Relaxed structures from a DFT study of the reaction H* + H* → H2(g) (recombinative desorption) at neighbouring atoms of two dimers in one row (Si-H and C-H) on otherwise clean Si(001)-2×1

They can include metastable forms and reference structures, such as a clean host or a free molecule. Learned potentials proposed many of the starting structures, and made any amorphous part.

A slab (CH34Si111), relaxed in r2SCAN+rVV10 with the first 64 atoms held:
146
Lattice="15.3748 0 0 0 15.3748 0 0 0 22.5" pbc="T T F"
H 1.922 0.789 6
H 5.766 0.789 6
H 9.609 0.789 6
H 13.453 0.789 6
H 1.922 3.055 6
H 5.766 3.055 6
H 9.609 3.055 6
H 13.453 3.055 6
H 1.922 4.633 6
H 5.766 4.633 6
H 9.609 4.633 6
H 13.453 4.633 6
H 1.922 6.899 6
H 5.766 6.899 6
H 9.609 6.899 6
H 13.453 6.899 6
H 1.922 8.476 6
H 5.766 8.476 6
H 9.609 8.476 6
H 13.453 8.476 6
H 1.922 10.742 6
H 5.766 10.742 6
H 9.609 10.742 6
H 13.453 10.742 6
H 1.922 12.32 6
H 5.766 12.32 6
H 9.609 12.32 6
H 13.453 12.32 6
H 1.922 14.586 6
H 5.766 14.586 6
H 9.609 14.586 6
H 13.453 14.586 6
Si 1.922 1.922 6.968
Si 5.766 1.922 6.968
Si 9.609 1.922 6.968
Si 13.453 1.922 6.968
Si 1.922 5.766 6.968
Si 5.766 5.766 6.968
Si 9.609 5.766 6.968
Si 13.453 5.766 6.968
Si 1.922 9.609 6.968
Si 5.766 9.609 6.968
Si 9.609 9.609 6.968
Si 13.453 9.609 6.968
Si 1.922 13.453 6.968
Si 5.766 13.453 6.968
Si 9.609 13.453 6.968
Si 13.453 13.453 6.968
Si 0 1.922 8.327
Si 3.844 1.922 8.327
Si 7.687 1.922 8.327
Si 11.531 1.922 8.327
Si 0 5.766 8.327
Si 3.844 5.766 8.327
Si 7.687 5.766 8.327
Si 11.531 5.766 8.327
Si 0 9.609 8.327
Si 3.844 9.609 8.327
Si 7.687 9.609 8.327
Si 11.531 9.609 8.327
Si 0 13.453 8.327
Si 3.844 13.453 8.327
Si 7.687 13.453 8.327
Si 11.531 13.453 8.327
Si 7.653 0 9.673
Si 11.593 -0.001 9.68
Si 3.869 3.844 9.692
Si 7.635 3.845 9.692
Si 11.539 3.844 9.695
Si 15.308 3.843 9.685
Si 3.92 7.692 9.69
Si 7.672 7.691 9.691
Si 11.6 7.689 9.683
Si 15.36 7.69 9.692
Si 3.848 11.53 9.674
Si 7.615 11.529 9.666
Si 11.568 11.532 9.665
Si 15.312 11.53 9.68
Si 3.911 15.368 9.688
Si 15.353 15.372 9.689
Si 9.62 0.041 10.91
Si 1.892 3.844 10.938
Si 1.96 7.687 10.942
Si 9.647 7.67 10.94
Si 1.888 11.527 10.942
Si 9.59 11.525 10.882
Si 1.952 15.372 10.94
Si 9.58 3.864 10.976
Si 13.42 3.844 11.148
Si 5.724 11.518 11.115
Si 13.427 11.523 11.138
Si 5.75 3.85 11.155
Si 5.807 7.699 11.166
Si 13.479 7.688 11.154
Si 5.801 15.357 11.159
Si 13.473 15.369 11.151
Si 9.618 9.623 12.214
Si 9.62 13.469 12.162
Si 1.92 1.921 12.264
Si 9.602 1.924 12.282
Si 1.922 5.764 12.27
Si 9.592 5.781 12.308
Si 1.928 9.608 12.271
Si 1.924 13.45 12.267
Si 5.767 1.911 12.552
Si 13.443 1.916 12.558
Si 5.788 5.775 12.573
Si 13.44 5.765 12.562
Si 5.798 9.645 12.569
Si 13.445 9.619 12.564
Si 5.778 13.401 12.552
Si 13.446 13.432 12.553
Si 7.865 13.169 13.722
Si 3.735 1.813 13.797
Si 11.41 1.802 13.807
Si 0.105 2.026 13.8
Si 7.79 1.959 13.811
Si 0.103 5.656 13.802
Si 7.815 5.8 13.829
Si 3.744 5.875 13.799
Si 11.416 5.883 13.823
Si 3.752 9.507 13.805
Si 11.405 9.461 13.819
Si 0.108 9.714 13.808
Si 7.883 9.79 13.758
Si 0.106 13.337 13.806
Si 3.743 13.547 13.805
Si 11.373 13.529 13.752
Si 10.414 11.477 14.341
Si 2.856 3.847 14.534
Si 10.54 3.851 14.527
Si 0.99 7.683 14.54
Si 2.847 11.524 14.541
C 8.478 11.504 14.542
Si 0.99 15.37 14.532
Si 8.669 15.248 14.56
Si 8.44 7.81 15.006
Si 8.326 3.862 15.172
Si 10.888 15.327 15.231
Si 0.631 3.841 15.257
Si 3.216 7.688 15.255
Si 10.863 7.691 15.283
Si 0.626 11.526 15.27
Si 3.216 15.371 15.254
H 8.226 11.524 15.61
H 7.788 7.828 16.351

A slab (CH34Si111), relaxed in r2SCAN+rVV10 with the first 64 atoms held:
146
Lattice="15.3748 0 0 0 15.3748 0 0 0 25" pbc="T T F"
H 1.922 0.789 6
H 5.766 0.789 6
H 9.609 0.789 6
H 13.453 0.789 6
H 1.922 3.055 6
H 5.766 3.055 6
H 9.609 3.055 6
H 13.453 3.055 6
H 1.922 4.633 6
H 5.766 4.633 6
H 9.609 4.633 6
H 13.453 4.633 6
H 1.922 6.899 6
H 5.766 6.899 6
H 9.609 6.899 6
H 13.453 6.899 6
H 1.922 8.476 6
H 5.766 8.476 6
H 9.609 8.476 6
H 13.453 8.476 6
H 1.922 10.742 6
H 5.766 10.742 6
H 9.609 10.742 6
H 13.453 10.742 6
H 1.922 12.32 6
H 5.766 12.32 6
H 9.609 12.32 6
H 13.453 12.32 6
H 1.922 14.586 6
H 5.766 14.586 6
H 9.609 14.586 6
H 13.453 14.586 6
Si 1.922 1.922 6.968
Si 5.766 1.922 6.968
Si 9.609 1.922 6.968
Si 13.453 1.922 6.968
Si 1.922 5.766 6.968
Si 5.766 5.766 6.968
Si 9.609 5.766 6.968
Si 13.453 5.766 6.968
Si 1.922 9.609 6.968
Si 5.766 9.609 6.968
Si 9.609 9.609 6.968
Si 13.453 9.609 6.968
Si 1.922 13.453 6.968
Si 5.766 13.453 6.968
Si 9.609 13.453 6.968
Si 13.453 13.453 6.968
Si 0 1.922 8.327
Si 3.844 1.922 8.327
Si 7.687 1.922 8.327
Si 11.531 1.922 8.327
Si 0 5.766 8.327
Si 3.844 5.766 8.327
Si 7.687 5.766 8.327
Si 11.531 5.766 8.327
Si 0 9.609 8.327
Si 3.844 9.609 8.327
Si 7.687 9.609 8.327
Si 11.531 9.609 8.327
Si 0 13.453 8.327
Si 3.844 13.453 8.327
Si 7.687 13.453 8.327
Si 11.531 13.453 8.327
Si 7.652 0 9.673
Si 11.594 -0.001 9.68
Si 3.869 3.844 9.692
Si 7.634 3.845 9.691
Si 11.539 3.844 9.696
Si 15.309 3.843 9.685
Si 3.921 7.692 9.691
Si 7.673 7.691 9.691
Si 11.601 7.689 9.683
Si 15.36 7.69 9.692
Si 3.848 11.53 9.674
Si 7.615 11.529 9.665
Si 11.566 11.532 9.666
Si 15.312 11.529 9.68
Si 3.911 15.368 9.689
Si 15.354 15.372 9.688
Si 9.62 0.044 10.909
Si 1.892 3.844 10.939
Si 1.96 7.687 10.942
Si 9.648 7.674 10.941
Si 1.888 11.529 10.942
Si 9.588 11.525 10.883
Si 1.952 15.373 10.942
Si 9.579 3.868 10.976
Si 13.42 3.844 11.148
Si 5.724 11.518 11.115
Si 13.427 11.522 11.138
Si 5.751 3.849 11.155
Si 5.808 7.699 11.166
Si 13.48 7.687 11.155
Si 5.801 15.356 11.16
Si 13.474 15.369 11.15
Si 9.621 9.625 12.217
Si 9.622 13.471 12.16
Si 1.919 1.921 12.266
Si 9.603 1.927 12.282
Si 1.924 5.764 12.271
Si 9.594 5.784 12.308
Si 1.929 9.608 12.271
Si 1.922 13.45 12.268
Si 5.767 1.911 12.553
Si 13.445 1.915 12.557
Si 5.79 5.775 12.572
Si 13.44 5.764 12.563
Si 5.801 9.645 12.57
Si 13.443 9.618 12.565
Si 5.779 13.4 12.553
Si 13.448 13.431 12.551
Si 7.867 13.167 13.722
Si 11.374 13.523 13.748
Si 3.736 1.812 13.799
Si 11.413 1.8 13.806
Si 0.104 2.024 13.804
Si 7.79 1.958 13.811
Si 0.103 5.655 13.802
Si 7.816 5.802 13.829
Si 3.747 5.872 13.8
Si 11.415 5.881 13.823
Si 3.754 9.507 13.805
Si 11.407 9.455 13.828
Si 0.108 9.712 13.806
Si 7.886 9.788 13.76
Si 0.104 13.337 13.81
Si 3.742 13.545 13.805
Si 10.417 11.472 14.347
Si 2.857 3.845 14.535
Si 10.542 3.847 14.527
Si 0.992 7.682 14.539
Si 2.846 11.522 14.542
C 8.48 11.502 14.542
Si 0.991 15.369 14.536
Si 8.677 15.247 14.554
Si 8.446 7.81 15.009
Si 8.327 3.862 15.169
Si 10.896 15.322 15.227
Si 0.632 3.841 15.258
Si 3.218 7.687 15.254
Si 10.868 7.686 15.292
Si 0.624 11.524 15.269
Si 3.218 15.369 15.255
H 8.226 11.524 15.61
H 7.793 7.827 16.354

A slab (CH32Si111), relaxed in r2SCAN+rVV10 with the first 64 atoms held:
144
Lattice="15.3748 0 0 0 15.3748 0 0 0 25" pbc="T T F"
H 1.922 0.789 6
H 5.766 0.789 6
H 9.609 0.789 6
H 13.453 0.789 6
H 1.922 3.055 6
H 5.766 3.055 6
H 9.609 3.055 6
H 13.453 3.055 6
H 1.922 4.633 6
H 5.766 4.633 6
H 9.609 4.633 6
H 13.453 4.633 6
H 1.922 6.899 6
H 5.766 6.899 6
H 9.609 6.899 6
H 13.453 6.899 6
H 1.922 8.476 6
H 5.766 8.476 6
H 9.609 8.476 6
H 13.453 8.476 6
H 1.922 10.742 6
H 5.766 10.742 6
H 9.609 10.742 6
H 13.453 10.742 6
H 1.922 12.32 6
H 5.766 12.32 6
H 9.609 12.32 6
H 13.453 12.32 6
H 1.922 14.586 6
H 5.766 14.586 6
H 9.609 14.586 6
H 13.453 14.586 6
Si 1.922 1.922 6.968
Si 5.766 1.922 6.968
Si 9.609 1.922 6.968
Si 13.453 1.922 6.968
Si 1.922 5.766 6.968
Si 5.766 5.766 6.968
Si 9.609 5.766 6.968
Si 13.453 5.766 6.968
Si 1.922 9.609 6.968
Si 5.766 9.609 6.968
Si 9.609 9.609 6.968
Si 13.453 9.609 6.968
Si 1.922 13.453 6.968
Si 5.766 13.453 6.968
Si 9.609 13.453 6.968
Si 13.453 13.453 6.968
Si 0 1.922 8.327
Si 3.844 1.922 8.327
Si 7.687 1.922 8.327
Si 11.531 1.922 8.327
Si 0 5.766 8.327
Si 3.844 5.766 8.327
Si 7.687 5.766 8.327
Si 11.531 5.766 8.327
Si 0 9.609 8.327
Si 3.844 9.609 8.327
Si 7.687 9.609 8.327
Si 11.531 9.609 8.327
Si 0 13.453 8.327
Si 3.844 13.453 8.327
Si 7.687 13.453 8.327
Si 11.531 13.453 8.327
Si 7.661 0.004 9.675
Si 11.606 0.003 9.675
Si 3.866 3.844 9.689
Si 7.629 3.844 9.687
Si 11.544 3.844 9.693
Si 15.31 3.844 9.685
Si 3.917 7.694 9.692
Si 7.661 7.684 9.675
Si 11.606 7.684 9.675
Si 15.356 7.691 9.692
Si 3.847 11.531 9.679
Si 7.622 11.531 9.674
Si 11.548 11.531 9.678
Si 15.303 11.531 9.686
Si 3.917 15.368 9.692
Si 15.356 15.372 9.692
Si 9.638 0.05 10.897
Si 1.893 3.844 10.941
Si 9.638 7.637 10.897
Si 1.956 7.69 10.942
Si 1.882 11.531 10.943
Si 9.578 11.53 10.922
Si 1.956 15.372 10.942
Si 9.577 3.843 10.959
Si 5.747 3.843 11.149
Si 13.424 3.844 11.149
Si 5.728 11.531 11.12
Si 5.81 7.707 11.164
Si 13.477 7.695 11.159
Si 13.414 11.531 11.15
Si 5.81 15.356 11.164
Si 13.477 15.367 11.159
Si 9.627 9.555 12.186
Si 9.627 13.506 12.185
Si 1.925 1.921 12.267
Si 9.61 1.922 12.276
Si 1.925 5.766 12.267
Si 9.61 5.764 12.275
Si 1.923 9.611 12.273
Si 1.923 13.452 12.273
Si 5.775 1.912 12.555
Si 13.45 1.92 12.562
Si 5.775 5.775 12.555
Si 13.45 5.767 12.562
Si 13.428 9.621 12.578
Si 5.795 9.653 12.571
Si 5.794 13.409 12.571
Si 13.428 13.44 12.579
Si 3.743 1.811 13.8
Si 11.417 1.809 13.812
Si 0.112 2.027 13.806
Si 7.803 1.963 13.81
Si 0.112 5.659 13.806
Si 7.804 5.725 13.809
Si 3.744 5.878 13.8
Si 11.417 5.88 13.812
Si 3.748 9.514 13.806
Si 11.358 9.489 13.798
Si 0.101 9.717 13.811
Si 7.875 9.884 13.768
Si 7.875 13.177 13.766
Si 0.102 13.343 13.811
Si 3.747 13.549 13.805
Si 11.359 13.574 13.798
C 8.562 11.531 14.329
Si 10.362 11.531 14.418
Si 2.872 3.844 14.537
Si 10.529 3.845 14.527
Si 0.996 7.69 14.539
Si 2.847 11.532 14.547
Si 0.995 15.37 14.54
Si 8.683 7.796 14.584
Si 8.682 15.266 14.584
Si 8.311 3.844 15.232
Si 0.649 3.843 15.258
Si 3.223 7.693 15.257
Si 10.908 7.691 15.284
Si 0.625 11.53 15.271
Si 3.223 15.37 15.257
Si 10.907 15.372 15.283

A slab (CH32Si111), relaxed in r2SCAN+rVV10 with the first 64 atoms held:
144
Lattice="15.3748 0 0 0 15.3748 0 0 0 25" pbc="T T F"
H 1.922 0.789 6
H 5.766 0.789 6
H 9.609 0.789 6
H 13.453 0.789 6
H 1.922 3.055 6
H 5.766 3.055 6
H 9.609 3.055 6
H 13.453 3.055 6
H 1.922 4.633 6
H 5.766 4.633 6
H 9.609 4.633 6
H 13.453 4.633 6
H 1.922 6.899 6
H 5.766 6.899 6
H 9.609 6.899 6
H 13.453 6.899 6
H 1.922 8.476 6
H 5.766 8.476 6
H 9.609 8.476 6
H 13.453 8.476 6
H 1.922 10.742 6
H 5.766 10.742 6
H 9.609 10.742 6
H 13.453 10.742 6
H 1.922 12.32 6
H 5.766 12.32 6
H 9.609 12.32 6
H 13.453 12.32 6
H 1.922 14.586 6
H 5.766 14.586 6
H 9.609 14.586 6
H 13.453 14.586 6
Si 1.922 1.922 6.968
Si 5.766 1.922 6.968
Si 9.609 1.922 6.968
Si 13.453 1.922 6.968
Si 1.922 5.766 6.968
Si 5.766 5.766 6.968
Si 9.609 5.766 6.968
Si 13.453 5.766 6.968
Si 1.922 9.609 6.968
Si 5.766 9.609 6.968
Si 9.609 9.609 6.968
Si 13.453 9.609 6.968
Si 1.922 13.453 6.968
Si 5.766 13.453 6.968
Si 9.609 13.453 6.968
Si 13.453 13.453 6.968
Si 0 1.922 8.327
Si 3.844 1.922 8.327
Si 7.687 1.922 8.327
Si 11.531 1.922 8.327
Si 0 5.766 8.327
Si 3.844 5.766 8.327
Si 7.687 5.766 8.327
Si 11.531 5.766 8.327
Si 0 9.609 8.327
Si 3.844 9.609 8.327
Si 7.687 9.609 8.327
Si 11.531 9.609 8.327
Si 0 13.453 8.327
Si 3.844 13.453 8.327
Si 7.687 13.453 8.327
Si 11.531 13.453 8.327
Si 7.624 0.003 9.682
Si 11.554 0.006 9.679
Si 15.316 0.001 9.684
Si 3.909 3.844 9.684
Si 7.674 3.844 9.691
Si 11.584 3.843 9.693
Si 15.352 3.844 9.692
Si 3.877 7.693 9.697
Si 7.624 7.684 9.682
Si 11.553 7.681 9.679
Si 15.315 7.687 9.684
Si 3.895 11.531 9.67
Si 7.658 11.531 9.671
Si 11.59 11.531 9.666
Si 15.359 11.531 9.686
Si 3.877 15.369 9.697
Si 1.897 -0.001 10.94
Si 9.585 0.055 10.925
Si 1.952 3.844 10.941
Si 9.585 7.633 10.926
Si 1.897 7.688 10.939
Si 1.951 11.531 10.945
Si 9.635 11.532 10.903
Si 9.634 3.844 10.967
Si 13.424 0.008 11.143
Si 5.797 3.844 11.147
Si 13.424 7.68 11.143
Si 5.77 11.531 11.118
Si 13.47 11.532 11.127
Si 13.47 3.844 11.157
Si 5.759 7.71 11.172
Si 5.759 15.352 11.171
Si 9.569 9.58 12.178
Si 9.569 13.484 12.179
Si 1.92 1.921 12.266
Si 9.596 1.931 12.302
Si 1.919 5.767 12.267
Si 9.596 5.756 12.304
Si 1.923 9.607 12.271
Si 1.924 13.455 12.271
Si 13.462 9.617 12.535
Si 13.462 13.446 12.536
Si 5.767 1.917 12.555
Si 13.439 1.919 12.573
Si 5.766 5.771 12.556
Si 13.439 5.768 12.571
Si 5.798 9.657 12.575
Si 5.799 13.404 12.573
Si 11.389 9.584 13.715
Si 11.389 13.48 13.717
Si 0.107 1.813 13.806
Si 7.775 1.775 13.834
Si 3.736 2.027 13.801
Si 11.411 2.044 13.847
Si 11.413 5.642 13.847
Si 3.735 5.662 13.801
Si 0.105 5.874 13.806
Si 7.775 5.911 13.835
Si 0.106 9.498 13.807
Si 3.747 9.725 13.803
Si 7.879 9.816 13.778
Si 7.878 13.247 13.778
Si 3.748 13.336 13.803
Si 0.106 13.562 13.807
C 8.493 11.532 14.287
Si 10.281 11.531 14.344
Si 10.431 0.056 14.532
Si 0.992 3.844 14.537
Si 10.437 7.631 14.531
Si 2.858 7.696 14.534
Si 0.983 11.53 14.538
Si 2.866 15.366 14.537
Si 8.65 3.843 14.571
Si 8.248 7.847 15.182
Si 8.24 15.215 15.186
Si 0.639 0 15.263
Si 3.215 3.844 15.258
Si 10.877 3.843 15.299
Si 0.632 7.686 15.268
Si 3.201 11.531 15.262

A slab (CH36Si111), relaxed in r2SCAN+rVV10 with the first 64 atoms held:
148
Lattice="15.3748 0 0 0 15.3748 0 0 0 25" pbc="T T F"
H 1.922 0.789 6
H 5.766 0.789 6
H 9.609 0.789 6
H 13.453 0.789 6
H 1.922 3.055 6
H 5.766 3.055 6
H 9.609 3.055 6
H 13.453 3.055 6
H 1.922 4.633 6
H 5.766 4.633 6
H 9.609 4.633 6
H 13.453 4.633 6
H 1.922 6.899 6
H 5.766 6.899 6
H 9.609 6.899 6
H 13.453 6.899 6
H 1.922 8.476 6
H 5.766 8.476 6
H 9.609 8.476 6
H 13.453 8.476 6
H 1.922 10.742 6
H 5.766 10.742 6
H 9.609 10.742 6
H 13.453 10.742 6
H 1.922 12.32 6
H 5.766 12.32 6
H 9.609 12.32 6
H 13.453 12.32 6
H 1.922 14.586 6
H 5.766 14.586 6
H 9.609 14.586 6
H 13.453 14.586 6
Si 1.922 1.922 6.968
Si 5.766 1.922 6.968
Si 9.609 1.922 6.968
Si 13.453 1.922 6.968
Si 1.922 5.766 6.968
Si 5.766 5.766 6.968
Si 9.609 5.766 6.968
Si 13.453 5.766 6.968
Si 1.922 9.609 6.968
Si 5.766 9.609 6.968
Si 9.609 9.609 6.968
Si 13.453 9.609 6.968
Si 1.922 13.453 6.968
Si 5.766 13.453 6.968
Si 9.609 13.453 6.968
Si 13.453 13.453 6.968
Si 0 1.922 8.327
Si 3.844 1.922 8.327
Si 7.687 1.922 8.327
Si 11.531 1.922 8.327
Si 0 5.766 8.327
Si 3.844 5.766 8.327
Si 7.687 5.766 8.327
Si 11.531 5.766 8.327
Si 0 9.609 8.327
Si 3.844 9.609 8.327
Si 7.687 9.609 8.327
Si 11.531 9.609 8.327
Si 0 13.453 8.327
Si 3.844 13.453 8.327
Si 7.687 13.453 8.327
Si 11.531 13.453 8.327
Si 7.66 0.002 9.68
Si 11.592 -0.001 9.685
Si 3.87 3.843 9.69
Si 7.636 3.845 9.693
Si 11.541 3.844 9.693
Si 15.314 3.842 9.681
Si 3.912 7.692 9.69
Si 7.653 7.686 9.675
Si 11.589 7.688 9.681
Si 15.352 7.691 9.692
Si 3.852 11.531 9.677
Si 7.628 11.529 9.673
Si 11.57 11.533 9.664
Si 15.317 11.533 9.678
Si 3.912 15.368 9.691
Si 15.349 15.371 9.696
Si 9.625 0.025 10.927
Si 1.895 3.843 10.938
Si 1.953 7.689 10.942
Si 9.618 7.674 10.915
Si 1.891 11.532 10.943
Si 9.604 11.527 10.896
Si 1.952 15.373 10.943
Si 9.583 3.856 10.977
Si 13.426 3.837 11.139
Si 5.731 11.525 11.116
Si 13.435 11.539 11.132
Si 5.751 3.844 11.154
Si 5.8 7.703 11.16
Si 13.467 7.701 11.153
Si 5.805 15.354 11.162
Si 13.466 15.36 11.166
Si 9.621 9.6 12.189
Si 9.647 13.462 12.191
Si 1.923 1.923 12.267
Si 9.605 1.921 12.289
Si 1.924 5.764 12.266
Si 9.579 5.791 12.281
Si 1.926 9.611 12.271
Si 1.923 13.453 12.273
Si 13.461 5.764 12.541
Si 5.77 1.909 12.557
Si 13.448 1.919 12.562
Si 5.777 5.774 12.561
Si 5.803 9.649 12.564
Si 13.44 9.638 12.554
Si 5.794 13.404 12.562
Si 13.421 13.428 12.581
Si 11.368 9.637 13.747
Si 7.897 9.826 13.742
Si 7.883 13.16 13.736
Si 3.739 1.813 13.803
Si 11.419 1.804 13.821
Si 7.796 1.943 13.817
Si 0.109 2.027 13.804
Si 0.11 5.653 13.802
Si 7.805 5.784 13.817
Si 11.425 5.819 13.775
Si 3.741 5.872 13.799
Si 3.754 9.512 13.799
Si 0.102 9.722 13.804
Si 0.098 13.341 13.809
Si 3.75 13.548 13.804
Si 11.345 13.469 13.799
Si 2.854 3.844 14.537
Si 10.504 3.82 14.544
Si 0.984 7.69 14.531
Si 2.852 11.528 14.543
Si 0.989 15.368 14.538
C 8.445 11.507 14.586
Si 8.693 15.238 14.57
Si 10.414 11.531 14.822
Si 10.776 7.733 14.992
Si 8.376 7.816 14.974
Si 8.294 3.857 15.181
Si 3.21 7.692 15.245
Si 10.907 15.322 15.213
Si 0.628 3.841 15.267
Si 0.631 11.53 15.266
Si 3.216 15.369 15.254
H 8.05 11.514 15.61
H 10.637 11.503 16.296
H 11.341 7.744 16.372
H 7.861 7.82 16.377

A slab (CH34Si111), relaxed in r2SCAN+rVV10 with the first 64 atoms held:
146
Lattice="15.3748 0 0 0 15.3748 0 0 0 25" pbc="T T F"
H 1.922 0.789 6
H 5.766 0.789 6
H 9.609 0.789 6
H 13.453 0.789 6
H 1.922 3.055 6
H 5.766 3.055 6
H 9.609 3.055 6
H 13.453 3.055 6
H 1.922 4.633 6
H 5.766 4.633 6
H 9.609 4.633 6
H 13.453 4.633 6
H 1.922 6.899 6
H 5.766 6.899 6
H 9.609 6.899 6
H 13.453 6.899 6
H 1.922 8.476 6
H 5.766 8.476 6
H 9.609 8.476 6
H 13.453 8.476 6
H 1.922 10.742 6
H 5.766 10.742 6
H 9.609 10.742 6
H 13.453 10.742 6
H 1.922 12.32 6
H 5.766 12.32 6
H 9.609 12.32 6
H 13.453 12.32 6
H 1.922 14.586 6
H 5.766 14.586 6
H 9.609 14.586 6
H 13.453 14.586 6
Si 1.922 1.922 6.968
Si 5.766 1.922 6.968
Si 9.609 1.922 6.968
Si 13.453 1.922 6.968
Si 1.922 5.766 6.968
Si 5.766 5.766 6.968
Si 9.609 5.766 6.968
Si 13.453 5.766 6.968
Si 1.922 9.609 6.968
Si 5.766 9.609 6.968
Si 9.609 9.609 6.968
Si 13.453 9.609 6.968
Si 1.922 13.453 6.968
Si 5.766 13.453 6.968
Si 9.609 13.453 6.968
Si 13.453 13.453 6.968
Si 0 1.922 8.327
Si 3.844 1.922 8.327
Si 7.687 1.922 8.327
Si 11.531 1.922 8.327
Si 0 5.766 8.327
Si 3.844 5.766 8.327
Si 7.687 5.766 8.327
Si 11.531 5.766 8.327
Si 0 9.609 8.327
Si 3.844 9.609 8.327
Si 7.687 9.609 8.327
Si 11.531 9.609 8.327
Si 0 13.453 8.327
Si 3.844 13.453 8.327
Si 7.687 13.453 8.327
Si 11.531 13.453 8.327
Si 7.658 0.001 9.678
Si 11.589 -0.001 9.686
Si 3.869 3.843 9.69
Si 7.633 3.846 9.69
Si 11.539 3.845 9.693
Si 15.314 3.842 9.68
Si 3.913 7.692 9.688
Si 7.658 7.686 9.678
Si 11.588 7.688 9.684
Si 15.355 7.69 9.69
Si 3.854 11.531 9.675
Si 7.632 11.528 9.676
Si 11.57 11.532 9.665
Si 15.317 11.533 9.679
Si 3.911 15.369 9.689
Si 15.349 15.371 9.694
Si 9.621 0.025 10.929
Si 1.894 3.842 10.939
Si 1.954 7.689 10.941
Si 9.622 7.671 10.927
Si 1.893 11.531 10.94
Si 9.608 11.523 10.904
Si 1.952 15.372 10.942
Si 9.579 3.854 10.974
Si 13.426 3.836 11.137
Si 13.471 7.698 11.15
Si 5.731 11.526 11.116
Si 13.434 11.539 11.133
Si 5.748 3.845 11.152
Si 5.8 7.703 11.159
Si 5.802 15.357 11.159
Si 13.467 15.363 11.162
Si 9.621 9.599 12.208
Si 9.643 13.46 12.195
Si 1.922 1.921 12.267
Si 9.597 1.921 12.287
Si 1.925 5.765 12.266
Si 9.572 5.786 12.288
Si 1.93 9.611 12.269
Si 1.925 13.451 12.271
Si 13.469 5.762 12.537
Si 5.769 1.911 12.556
Si 13.447 1.92 12.56
Si 5.775 5.774 12.56
Si 5.799 9.649 12.562
Si 13.455 9.634 12.551
Si 5.789 13.409 12.557
Si 13.429 13.432 12.577
Si 7.885 9.824 13.745
Si 7.875 13.17 13.73
Si 3.738 1.812 13.802
Si 11.414 1.809 13.81
Si 0.108 2.026 13.804
Si 7.791 1.956 13.82
Si 0.113 5.654 13.804
Si 7.797 5.78 13.822
Si 11.437 5.809 13.772
Si 3.741 5.874 13.799
Si 3.754 9.511 13.8
Si 11.397 9.624 13.761
Si 0.111 9.724 13.805
Si 0.103 13.337 13.808
Si 3.748 13.549 13.804
Si 11.357 13.494 13.792
Si 2.858 3.844 14.537
Si 10.501 3.823 14.537
Si 0.991 7.69 14.532
Si 2.851 11.528 14.542
Si 0.991 15.367 14.536
C 8.442 11.511 14.576
Si 8.679 15.25 14.564
Si 10.417 11.538 14.721
Si 10.756 7.718 14.947
Si 8.36 7.814 14.973
Si 8.291 3.861 15.198
Si 10.893 15.337 15.209
Si 0.634 3.839 15.264
Si 3.216 7.692 15.252
Si 0.629 11.53 15.275
Si 3.218 15.369 15.258
H 8.066 11.525 15.608
H 7.852 7.816 16.377
